Relaxed surfaces of TaFe2Ru9Ga6 (P-31m)

Miller indices refer to the conventional cell with roughly a = 7.4 Å, c = 5.2 Å. A slab's termination, or an adsorbate's site, needn't be the most stable one. Unless it was free, the lattice is the bulk crystal's, which may come from another functional.

A (10-10) slab (8 Fe, 24 Ga, 36 Ru and 4 Ta atoms), relaxed in r2SCAN:
72
Lattice="7.363 0 0 0 10.4241 0 0 0 25.6003" pbc="T T F"
Ga 2.387 1.609 7.369
Ga 4.976 3.604 7.369
Ga 2.387 6.821 7.369
Ga 4.976 8.816 7.369
Ru 4.914 0.981 7.482
Ru 2.449 4.231 7.482
Ru 4.914 6.193 7.482
Ru 2.449 9.443 7.482
Fe 0 0 7.573
Fe 0 5.212 7.573
Ru 0 2.606 7.652
Ru 0 7.818 7.652
Ta 3.681 0 9.547
Ta 3.681 5.212 9.547
Ru 1.19 0.902 9.608
Ru 3.681 2.606 9.598
Ru 6.173 4.31 9.608
Ru 1.19 6.114 9.608
Ru 3.681 7.818 9.598
Ru 6.173 9.522 9.608
Ga 6.095 1.685 9.657
Ga 1.268 3.527 9.657
Ga 6.095 6.897 9.657
Ga 1.268 8.739 9.657
Fe 0 0 11.732
Ga 2.467 1.711 11.73
Ru 0 2.606 11.727
Ga 4.896 3.501 11.73
Fe 0 5.212 11.732
Ga 2.467 6.923 11.73
Ru 0 7.818 11.727
Ga 4.896 8.713 11.73
Ru 4.916 0.873 11.782
Ru 2.447 4.339 11.782
Ru 4.916 6.085 11.782
Ru 2.447 9.551 11.782
Ru 1.235 0.873 13.819
Ru 6.128 4.339 13.819
Ru 1.235 6.085 13.819
Ru 6.128 9.551 13.819
Fe 3.681 0 13.868
Ga 6.148 1.711 13.87
Ru 3.681 2.606 13.873
Ga 1.215 3.501 13.87
Fe 3.681 5.212 13.868
Ga 6.148 6.923 13.87
Ru 3.681 7.818 13.873
Ga 1.215 8.713 13.87
Ga 2.414 1.685 15.943
Ga 4.949 3.527 15.943
Ga 2.414 6.897 15.943
Ga 4.949 8.739 15.943
Ru 4.871 0.902 15.992
Ru 0 2.606 16.002
Ru 2.492 4.31 15.992
Ru 4.871 6.114 15.992
Ru 0 7.818 16.002
Ru 2.492 9.522 15.992
Ta 0 0 16.054
Ta 0 5.212 16.054
Ru 3.681 2.606 17.948
Ru 3.681 7.818 17.948
Fe 3.681 0 18.027
Fe 3.681 5.212 18.027
Ru 1.233 0.981 18.118
Ru 6.13 4.231 18.118
Ru 1.233 6.193 18.118
Ru 6.13 9.443 18.118
Ga 6.069 1.609 18.231
Ga 1.294 3.604 18.231
Ga 6.069 6.821 18.231
Ga 1.294 8.816 18.231

A (0001) slab (8 Fe, 24 Ga, 36 Ru and 4 Ta atoms, net moment 2.3 μB), relaxed in r2SCAN with the first 30 atoms held:
72
Lattice="7.363 0 0 0 12.753 0 0 0 25.3241" pbc="T T F"
Ru 4.867 0 10.938
Ru 1.248 2.162 10.938
Ru 4.93 4.215 10.938
Ru 1.185 6.377 10.938
Ru 4.93 8.538 10.938
Ru 1.248 10.591 10.938
Ga 2.446 0 11.762
Ga 6.14 2.118 11.762
Ga 2.459 4.259 11.762
Ga 6.127 6.377 11.762
Ga 2.459 8.495 11.762
Ga 6.14 10.635 11.762
Ru 0 0 12.662
Ru 3.681 2.126 12.662
Ru 0 4.251 12.662
Ru 3.681 6.377 12.662
Ru 0 8.502 12.662
Ru 3.681 10.628 12.662
Ga 4.917 0 13.562
Ga 1.223 2.118 13.562
Ga 4.904 4.259 13.562
Ga 1.236 6.377 13.562
Ga 4.904 8.495 13.562
Ga 1.223 10.635 13.562
Ru 2.496 0 14.386
Ru 6.115 2.162 14.386
Ru 2.433 4.215 14.386
Ru 6.178 6.377 14.386
Ru 2.433 8.538 14.386
Ru 6.115 10.591 14.386
Ru 3.67 2.127 7.813
Ru 0.027 4.281 7.858
Ru 3.652 10.599 7.915
Ga 5.088 0.033 8.248
Ga 1.143 1.968 8.249
Ga 4.807 4.384 8.242
Ga 1.307 6.5 8.342
Ga 5.009 8.362 8.344
Ga 1.062 10.648 8.345
Ru 6.099 2.225 9.118
Ru 2.386 4.175 9.104
Ru 2.557 12.721 9.089
Ru 6.207 6.315 9.19
Ru 2.491 8.603 9.151
Ru 6.038 10.598 9.176
Fe 0.01 8.502 9.943
Ta 0.018 0.017 9.96
Ta 3.666 6.36 9.962
Fe 3.68 2.128 10.176
Fe 0.013 4.236 10.21
Fe 3.671 10.644 10.247
Fe 0.003 8.5 15.135
Ta 0.007 12.728 15.244
Ta 3.678 6.399 15.261
Fe 3.671 2.127 15.353
Fe 0.01 4.261 15.374
Fe 3.671 10.614 15.394
Ru 4.872 0.007 16.146
Ru 1.238 2.134 16.178
Ru 4.912 4.22 16.153
Ru 1.179 6.435 16.202
Ru 4.996 8.528 16.192
Ru 1.209 10.543 16.201
Ga 6.093 2.172 16.979
Ga 2.387 4.229 16.971
Ga 2.498 12.686 16.977
Ga 6.147 6.269 17.059
Ga 2.596 8.569 17.056
Ga 6.041 10.683 17.062
Ru 0.026 8.504 17.512
Ru 0.02 0.063 17.688
Ru 3.66 6.314 17.706

A (20-21) slab (8 Fe, 24 Ga, 36 Ru and 4 Ta atoms, net moment 2 μB), relaxed in r2SCAN with the first 27 atoms held:
72
Lattice="7.363 0 0 3.6815 12.2197 0 0 0 25.7861" pbc="T T F"
Ru 6.115 9.268 11.045
Ru 3.681 1.114 11.083
Ru 4.867 5.199 11.091
Ga 1.223 1.886 11.547
Ga 2.446 5.901 11.52
Fe 3.681 10.001 11.537
Ru 6.115 2.565 12.014
Ru 7.363 6.669 11.99
Ru 8.611 10.773 11.966
Fe 3.681 3.337 12.443
Ga 6.14 11.453 12.433
Ga 4.917 7.437 12.46
Ru 7.363 0.005 12.897
Ru 1.248 4.071 12.935
Ru 2.496 8.14 12.89
Ga 6.14 4.796 13.327
Ta 7.363 8.892 13.35
Ga 4.904 0.769 13.373
Ru 2.433 1.494 13.765
Ru 3.681 5.56 13.803
Ru 4.867 9.645 13.81
Ga 9.809 10.347 14.24
Fe 7.363 2.228 14.256
Ga 8.586 6.332 14.267
Ru 4.93 2.999 14.686
Ru 6.115 7.012 14.734
Ru 7.363 11.115 14.71
Ru 4.993 7.337 7.692
Ru 6.288 11.447 7.653
Ga 9.818 8.157 7.932
Ga 8.459 4.163 8.041
Ta 3.795 12.151 8.026
Ru 6.077 4.925 8.391
Ru 4.859 0.662 8.468
Ru 7.312 8.886 8.523
Ga 2.453 1.517 8.725
Ga 4.858 9.651 8.775
Fe 3.607 5.592 8.88
Ru 7.356 2.166 9.184
Ru 8.584 6.376 9.235
Ru 9.794 10.38 9.211
Ga 4.93 2.989 9.623
Ga 6.162 7.01 9.806
Fe 7.377 11.122 9.79
Ru 2.494 3.661 10.132
Ru 3.708 7.788 10.181
Ru 4.906 11.85 10.199
Ga 6.14 0.366 10.641
Ta 7.328 4.438 10.63
Ga 8.632 8.554 10.688
Ga 2.479 3.675 15.123
Ga 4.928 11.898 15.145
Fe 3.676 7.761 15.165
Ru 6.159 0.367 15.612
Ru 7.334 4.449 15.594
Ru 8.579 8.529 15.657
Ga 6.079 9.238 15.941
Ta 3.66 1.143 16.155
Ga 4.947 5.243 16.19
Ru 2.492 5.917 16.492
Ru 3.671 9.999 16.501
Ru 1.177 1.867 16.551
Fe 7.407 6.641 16.904
Ga 6.094 2.565 16.962
Ga 8.692 10.831 17.035
Ru 6.166 11.325 17.344
Ru 3.681 3.367 17.351
Ru 4.941 7.534 17.359
Ga 1.281 4.101 17.717
Fe 3.81 12.154 17.67
Ga 2.475 8.082 17.839
Ru 7.301 8.938 18.044
